Relaxed crystal structures

Cr4Ge2O9Cl2 (P321), relaxed in r2SCAN+U+rVV10:
{"group": "P321", "cell": {"a": 4.933, "c": 12.198}, "sites": [["Cr", "2c", 0, 0, 0.1039], ["Cr", "2d", "1/3", "2/3", 0.0861], ["Ge", "2d", "1/3", "2/3", 0.7675], ["Cl", "2d", "1/3", "2/3", 0.5952], ["O", "3e", 0.3141, 0, 0], ["O", "6g", 0.0091, 0.6642, 0.1842]]}

Cr4Si2O9F2 (P321), relaxed in r2SCAN+U+rVV10:
{"group": "P321", "cell": {"a": 4.873, "c": 9.119}, "sites": [["Cr", "2c", 0, 0, 0.1404], ["Cr", "2d", "1/3", "2/3", 0.1169], ["Si", "2d", "1/3", "2/3", 0.6975], ["F", "2d", "1/3", "2/3", 0.5252], ["O", "3e", 0.3132, 0, 0], ["O", "6g", 0.9902, 0.6453, 0.2452]]}

Cr3H3SiCO6 (P-3), relaxed in r2SCAN+U+rVV10:
{"group": "P-3", "cell": {"a": 4.89, "c": 14.385}, "sites": [["Cr", "2d", "1/3", "2/3", 0.0137], ["Cr", "2d", "1/3", "2/3", 0.8318], ["Cr", "2c", 0, 0, 0.1535], ["Si", "2d", "1/3", "2/3", 0.2737], ["C", "2d", "1/3", "2/3", 0.4017], ["O", "6g", 0.3531, 0.325, 0.0792], ["O", "6g", 0.3215, 0.9779, 0.2348], ["H", "6g", 0.5441, 0.8745, 0.4283]]}

Cr3Ge2O7Cl3 (R3m), relaxed in r2SCAN+U+rVV10:
{"group": "R3m", "cell": {"a": 5.845, "c": 22.864}, "sites": [["Cr", "9b", 0.5036, 0.4964, 0], ["Ge", "3a", 0, 0, 0.072], ["Ge", "3a", 0, 0, 0.929], ["Cl", "3a", 0, 0, 0.1637], ["Cl", "3a", 0, 0, 0.8373], ["Cl", "3a", 0, 0, 0.4068], ["O", "3a", 0, 0, 0.6255], ["O", "9b", 0.8333, 0.1667, 0.0471], ["O", "9b", 0.1667, 0.8333, 0.9544]]}

Cr12Ge6O27Cl4F2 (C2), relaxed in r2SCAN+U+rVV10:
{"group": "C2", "cell": {"a": 8.552, "b": 14.814, "c": 11.692, "beta": 91.61}, "sites": [["Cr", "4c", 0.0043, 0, 0.108], ["Cr", "4c", 0.0042, 0.3329, 0.1084], ["Cr", "4c", 0.004, 0.667, 0.1088], ["Cr", "4c", 0.3369, 0, 0.0893], ["Cr", "4c", 0.3366, 0.333, 0.0898], ["Cr", "4c", 0.3369, 0.6668, 0.0903], ["Ge", "4c", 0.3241, -0.0001, 0.7608], ["Ge", "4c", 0.324, 0.3342, 0.7574], ["Ge", "4c", 0.324, 0.6657, 0.7572], ["F", "4c", 0.3174, 0, 0.6151], ["Cl", "4c", 0.3172, 0.3413, 0.5785], ["Cl", "4c", 0.3174, 0.659, 0.5783], ["O", "2a", 0, 0.1049, 0], ["O", "2a", 0, 0.4377, 0], ["O", "2a", 0, 0.7713, 0], ["O", "4c", 0.1574, 0.9476, -0.0005], ["O", "4c", 0.1569, 0.2806, -0.0001], ["O", "4c", 0.1567, 0.6146, 0.0006], ["O", "4c", 0.3396, 0.8923, 0.1908], ["O", "4c", 0.3389, 0.2255, 0.1925], ["O", "4c", 0.3403, 0.5592, 0.1929], ["O", "4c", 0.1802, 0.0541, 0.1905], ["O", "4c", 0.1798, 0.3872, 0.1929], ["O", "4c", 0.1797, 0.7216, 0.193], ["O", "4c", 1.0033, 0.2196, 0.1926], ["O", "4c", 1.0023, 0.5534, 0.1927], ["O", "4c", 1.0025, 0.8865, 0.191]]}

Cr9Si2O15(CH3)2(BO3) (P-1), relaxed in r2SCAN+U+rVV10:
{"group": "P-1", "cell": {"a": 8.429, "b": 8.429, "c": 14.261, "alpha": 89.54, "beta": 89.88, "gamma": 120}, "sites": [["Cr", "2i", 0.3326, 0.3323, 0.0121], ["Cr", "2i", 0.6662, 0.0002, 0.0142], ["Cr", "2i", 0.0006, 0.6666, 0.0142], ["Cr", "2i", 0.3303, -0.0016, 0.1705], ["Cr", "2i", 0.6622, 0.6603, 0.1712], ["Cr", "2i", 0.0003, 0.3306, 0.1705], ["Cr", "2i", -0.0004, -0.0025, 0.1558], ["Cr", "2i", 0.3299, 0.6616, 0.156], ["Cr", "2i", 0.6638, 0.3312, 0.1559], ["B", "2i", 0.3299, 0.3284, 0.2344], ["Si", "2i", 0.663, -0.0057, 0.2781], ["Si", "2i", -0.004, 0.6611, 0.2778], ["C", "2i", 0.6638, -0.007, 0.407], ["C", "2i", -0.007, 0.6584, 0.4065], ["O", "2i", 0.2237, 0.0959, 0.0785], ["O", "2i", 0.558, 0.7641, 0.0812], ["O", "2i", 0.8915, 0.4301, 0.0807], ["O", "2i", 0.9005, 0.1256, 0.0804], ["O", "2i", 0.2344, 0.7925, 0.0807], ["O", "2i", 0.5667, 0.4584, 0.0792], ["O", "2i", 0.8717, 0.772, 0.0814], ["O", "2i", 0.205, 0.4397, 0.0785], ["O", "2i", 0.5384, 0.1066, 0.0804], ["O", "2i", 0.4192, 0.5188, 0.2332], ["O", "2i", 0.1397, 0.2276, 0.2327], ["O", "2i", 0.4308, 0.239, 0.2328], ["O", "2i", 0.7634, 0.2071, 0.2381], ["O", "2i", 0.4513, 0.8831, 0.2385], ["O", "2i", 0.7757, 0.895, 0.2384], ["O", "2i", 0.0965, 0.8734, 0.2375], ["O", "2i", 0.7848, 0.5495, 0.2378], ["O", "2i", 0.1083, 0.562, 0.2377], ["H", "2i", 0.8042, 0.06, 0.4327], ["H", "2i", 0.5976, 0.0666, 0.4339], ["H", "2i", 0.591, 0.8531, 0.4348], ["H", "2i", 0.1325, 0.726, 0.4337], ["H", "2i", 0.9239, 0.7295, 0.4332], ["H", "2i", 0.9205, 0.5176, 0.4331]]}

Cr9Si2O15(CH3)2(BO3) (P3), relaxed in r2SCAN+U+rVV10:
{"group": "P3", "cell": {"a": 8.428, "c": 14.133}, "sites": [["Cr", "1a", 0, 0, 0.0161], ["Cr", "1b", "1/3", "2/3", 0.0139], ["Cr", "1c", "2/3", "1/3", 0.014], ["Cr", "3d", 0.0008, 0.6647, 0.1738], ["Cr", "3d", 0.6647, 0.6659, 0.1587], ["Cr", "3d", 0.3328, 0.3326, 0.9874], ["Cr", "1a", 0, 0, 0.8296], ["Cr", "1b", "1/3", "2/3", 0.8291], ["Cr", "1c", "2/3", "1/3", 0.8291], ["Cr", "3d", 0.6668, 0.6668, 0.844], ["Si", "1a", 0, 0, 0.2812], ["Si", "3d", 0.3336, 0.3338, 0.7206], ["B", "1b", "1/3", "2/3", 0.2375], ["B", "1c", "2/3", "1/3", 0.2381], ["C", "1a", 0, 0, 0.411], ["C", "3d", 0.3349, 0.3372, 0.5906], ["O", "3d", 0.8919, 0.7644, 0.0834], ["O", "3d", 0.225, 0.4309, 0.0814], ["O", "3d", 0.558, 0.0975, 0.0811], ["O", "3d", 0.0998, 0.212, 0.2412], ["O", "3d", 0.4226, 0.8569, 0.2361], ["O", "3d", 0.7561, 0.5239, 0.2367], ["O", "3d", 0.4402, 0.5669, 0.92], ["O", "3d", 0.774, 0.234, 0.9201], ["O", "3d", 0.1075, 0.9015, 0.9207], ["O", "3d", 0.2333, 0.1218, 0.7609], ["O", "3d", 0.5667, 0.788, 0.7611], ["O", "3d", 0.8999, 0.4545, 0.7611], ["H", "3d", 0.1396, 0.0585, 0.4378], ["H", "3d", 0.195, 0.2695, 0.5633], ["H", "3d", 0.5218, 0.9279, 0.5646], ["H", "3d", 0.8631, 0.596, 0.5622]]}

Cr9Si2O15(CH3)2(BO3) (P-3), relaxed in r2SCAN+U+rVV10:
{"group": "P-3", "cell": {"a": 4.865, "c": 38.3}, "sites": [["Cr", "2d", "1/3", "2/3", 0.005], ["Cr", "2d", "1/3", "2/3", 0.9366], ["Cr", "2c", 0, 0, 0.058], ["Cr", "2d", "1/3", "2/3", 0.3821], ["Cr", "2d", "1/3", "2/3", 0.628], ["Cr", "2d", "1/3", "2/3", 0.5591], ["Cr", "2d", "1/3", "2/3", 0.3137], ["Cr", "2c", 0, 0, 0.4355], ["Cr", "2c", 0, 0, 0.3191], ["Si", "2d", "1/3", "2/3", 0.1034], ["Si", "2d", "1/3", "2/3", 0.7263], ["B", "2d", "1/3", "2/3", 0.4645], ["C", "2d", "1/3", "2/3", 0.1515], ["C", "2d", "1/3", "2/3", 0.7744], ["O", "6g", 0.3524, 0.3253, 0.0299], ["O", "6g", 0.3217, 0.979, 0.0887], ["O", "6g", 0.6786, 0.0213, 0.2884], ["O", "6g", 0.6469, 0.6748, 0.3472], ["O", "6g", 0.352, 0.3208, 0.4068], ["O", "6g", 0.322, 0.9468, 0.4637], ["H", "6g", 0.5451, 0.8757, 0.1615], ["H", "6g", 0.455, 0.1243, 0.2156]]}

Cr9Si2O15(CH3)2(BO3) (P-1), relaxed in r2SCAN+U+rVV10:
{"group": "P-1", "cell": {"a": 4.866, "b": 4.868, "c": 38.151, "alpha": 91.16, "beta": 91.37, "gamma": 120}, "sites": [["Cr", "2i", 0.3351, 0.6684, 0.0051], ["Cr", "2i", 0.6893, 0.3548, 0.0637], ["Cr", "2i", 0.0207, 0.0196, 0.0582], ["Cr", "2i", 0.4697, 0.7961, 0.3839], ["Cr", "2i", 0.7993, 0.4595, 0.3737], ["Cr", "2i", 0.8243, 0.4833, 0.4431], ["Cr", "2i", 0.4452, 0.7731, 0.3151], ["Cr", "2i", 0.1547, 0.1476, 0.4372], ["Cr", "2i", 0.1139, 0.1083, 0.3206], ["Si", "2i", 0.3703, 0.7017, 0.1039], ["Si", "2i", 0.7643, 0.4262, 0.2749], ["B", "2i", 0.4994, 0.8229, 0.467], ["C", "2i", 0.3874, 0.718, 0.1522], ["C", "2i", 0.7471, 0.4099, 0.2266], ["O", "2i", 0.3631, 0.3354, 0.03], ["O", "2i", 0.6854, 0.0373, 0.03], ["O", "2i", 0.9835, 0.6576, 0.03], ["O", "2i", 0.3534, 0.0088, 0.0891], ["O", "2i", 0.0528, 0.3728, 0.0891], ["O", "2i", 0.6889, 0.7083, 0.0891], ["O", "2i", 0.7815, 0.1193, 0.2897], ["O", "2i", 0.0815, 0.7551, 0.2897], ["O", "2i", 0.4456, 0.4193, 0.2897], ["O", "2i", 0.7708, 0.7926, 0.3488], ["O", "2i", 0.449, 0.0897, 0.3488], ["O", "2i", 0.1519, 0.4709, 0.3488], ["O", "2i", 0.4975, 0.4588, 0.4086], ["O", "2i", 0.8238, 0.1694, 0.4087], ["O", "2i", 0.1139, 0.7855, 0.4087], ["O", "2i", 0.4861, 0.1036, 0.466], ["O", "2i", 0.219, 0.5314, 0.4659], ["O", "2i", 0.7905, 0.8362, 0.4655], ["H", "2i", 0.6028, 0.9302, 0.1622], ["H", "2i", 0.1821, 0.7242, 0.1622], ["H", "2i", 0.3882, 0.5097, 0.1622], ["H", "2i", 0.532, 0.1975, 0.2166], ["H", "2i", 0.9527, 0.4041, 0.2166], ["H", "2i", 0.746, 0.618, 0.2166]]}

Cr18Si5O33(CH3)5(BO3) (P3), relaxed in r2SCAN+U+rVV10:
{"group": "P3", "cell": {"a": 8.449, "c": 14.344}, "sites": [["Cr", "1a", 0, 0, 0.0155], ["Cr", "1b", "1/3", "2/3", 0.0155], ["Cr", "1c", "2/3", "1/3", 0.0133], ["Cr", "3d", -0.002, 0.6639, 0.1707], ["Cr", "3d", 0.6655, 0.6648, 0.1558], ["Cr", "3d", 0.3326, 0.3331, 0.9876], ["Cr", "1a", 0, 0, 0.8325], ["Cr", "1b", "1/3", "2/3", 0.8325], ["Cr", "1c", "2/3", "1/3", 0.8317], ["Cr", "3d", 0.6666, 0.6667, 0.8469], ["Si", "1a", 0, 0, 0.2767], ["Si", "1b", "1/3", "2/3", 0.2765], ["Si", "3d", 0.3333, 0.3334, 0.7258], ["B", "1c", "2/3", "1/3", 0.2337], ["C", "1a", 0, 0, 0.405], ["C", "1b", "1/3", "2/3", 0.4046], ["C", "3d", 0.3335, 0.3345, 0.5976], ["O", "3d", 0.8921, 0.765, 0.0813], ["O", "3d", 0.2259, 0.4317, 0.0816], ["O", "3d", 0.5585, 0.0981, 0.0794], ["O", "3d", 0.1, 0.212, 0.2376], ["O", "3d", 0.433, 0.8781, 0.237], ["O", "3d", 0.7559, 0.5233, 0.2323], ["O", "3d", 0.4405, 0.5676, 0.922], ["O", "3d", 0.7735, 0.2335, 0.9212], ["O", "3d", 0.1078, 0.9016, 0.922], ["O", "3d", 0.2334, 0.1217, 0.7652], ["O", "3d", 0.5667, 0.7884, 0.7654], ["O", "3d", 0.9002, 0.4548, 0.765], ["H", "3d", 0.1398, 0.0668, 0.4316], ["H", "3d", 0.4732, 0.7331, 0.4311], ["H", "3d", 0.1937, 0.2657, 0.5709], ["H", "3d", 0.5253, 0.9292, 0.5714], ["H", "3d", 0.8617, 0.5971, 0.5701]]}

Cr18Si5O33(CH3)5(BO3) (P3), relaxed in r2SCAN+U+rVV10:
{"group": "P3", "cell": {"a": 4.878, "c": 40.871}, "sites": [["Cr", "1b", "1/3", "2/3", 0.0048], ["Cr", "1c", "2/3", "1/3", 0.9953], ["Cr", "1c", "2/3", "1/3", 0.0593], ["Cr", "1b", "1/3", "2/3", 0.9408], ["Cr", "1a", 0, 0, 0.0542], ["Cr", "1a", 0, 0, 0.9459], ["Cr", "1b", "1/3", "2/3", 0.3573], ["Cr", "1c", "2/3", "1/3", 0.3478], ["Cr", "1c", "2/3", "1/3", 0.4119], ["Cr", "1b", "1/3", "2/3", 0.2933], ["Cr", "1a", 0, 0, 0.4068], ["Cr", "1a", 0, 0, 0.2984], ["Cr", "1b", "1/3", "2/3", 0.7099], ["Cr", "1c", "2/3", "1/3", 0.7004], ["Cr", "1c", "2/3", "1/3", 0.765], ["Cr", "1b", "1/3", "2/3", 0.6458], ["Cr", "1a", 0, 0, 0.7595], ["Cr", "1a", 0, 0, 0.651], ["Si", "1b", "1/3", "2/3", 0.0966], ["Si", "1c", "2/3", "1/3", 0.9034], ["Si", "1b", "1/3", "2/3", 0.4491], ["Si", "1c", "2/3", "1/3", 0.2559], ["Si", "1c", "2/3", "1/3", 0.6084], ["B", "1b", "1/3", "2/3", 0.7867], ["C", "1b", "1/3", "2/3", 0.1417], ["C", "1c", "2/3", "1/3", 0.8584], ["C", "1b", "1/3", "2/3", 0.4942], ["C", "1c", "2/3", "1/3", 0.2109], ["C", "1c", "2/3", "1/3", 0.5635], ["O", "3d", 0.3527, 0.3252, 0.028], ["O", "3d", 0.6472, 0.6748, 0.9722], ["O", "3d", 0.3216, 0.9786, 0.083], ["O", "3d", 0.6783, 0.0216, 0.9173], ["O", "3d", 0.3527, 0.3252, 0.3806], ["O", "3d", 0.6472, 0.6748, 0.3247], ["O", "3d", 0.3216, 0.9786, 0.4355], ["O", "3d", 0.6784, 0.0217, 0.2698], ["O", "3d", 0.3529, 0.3209, 0.733], ["O", "3d", 0.6465, 0.675, 0.6772], ["O", "3d", 0.3202, 0.945, 0.7861], ["O", "3d", 0.6788, 0.022, 0.6223], ["H", "3d", 0.5457, 0.8742, 0.151], ["H", "3d", 0.4474, 0.1352, 0.8489], ["H", "3d", 0.5456, 0.8742, 0.5036], ["H", "3d", 0.4563, 0.1242, 0.2015], ["H", "3d", 0.4564, 0.1241, 0.5541]]}

Cr18Si5O33(CH3)5(BO3) (R3), relaxed in r2SCAN+U+rVV10:
{"group": "R3", "cell": {"a": 8.449, "c": 43.011}, "sites": [["Cr", "3a", 0, 0, 0.0052], ["Cr", "3a", 0, 0, 0.3385], ["Cr", "3a", 0, 0, 0.6711], ["Cr", "9b", 0.998, 0.6639, 0.0569], ["Cr", "9b", 0.6655, 0.6648, 0.052], ["Cr", "9b", 0.3326, 0.3331, 0.9959], ["Cr", "3a", 0, 0, 0.9442], ["Cr", "3a", 0, 0, 0.2775], ["Cr", "3a", 0, 0, 0.6105], ["Cr", "9b", 0.6665, 0.6666, 0.9489], ["Si", "3a", 0, 0, 0.0923], ["Si", "3a", 0, 0, 0.4255], ["Si", "9b", 0.333, 0.333, 0.9086], ["B", "3a", 0, 0, 0.7446], ["C", "3a", 0, 0, 0.1351], ["C", "3a", 0, 0, 0.4683], ["C", "9b", 0.3328, 0.3316, 0.8658], ["O", "9b", 0.8921, 0.765, 0.0271], ["O", "9b", 0.2259, 0.4317, 0.0272], ["O", "9b", 0.5585, 0.0981, 0.0265], ["O", "9b", 0.1, 0.212, 0.0792], ["O", "9b", 0.433, 0.8781, 0.0791], ["O", "9b", 0.7559, 0.5233, 0.0775], ["O", "9b", 0.4404, 0.5676, 0.974], ["O", "9b", 0.7735, 0.2336, 0.9737], ["O", "9b", 0.1079, 0.9016, 0.974], ["O", "9b", 0.2332, 0.1215, 0.9218], ["O", "9b", 0.5667, 0.7884, 0.9217], ["O", "9b", 0.9003, 0.455, 0.9216], ["H", "9b", 0.1398, 0.0663, 0.1439], ["H", "9b", 0.4732, 0.7332, 0.1438], ["H", "9b", 0.1933, 0.2621, 0.8568], ["H", "9b", 0.5288, 0.9325, 0.8568], ["H", "9b", 0.8585, 0.5977, 0.8571]]}
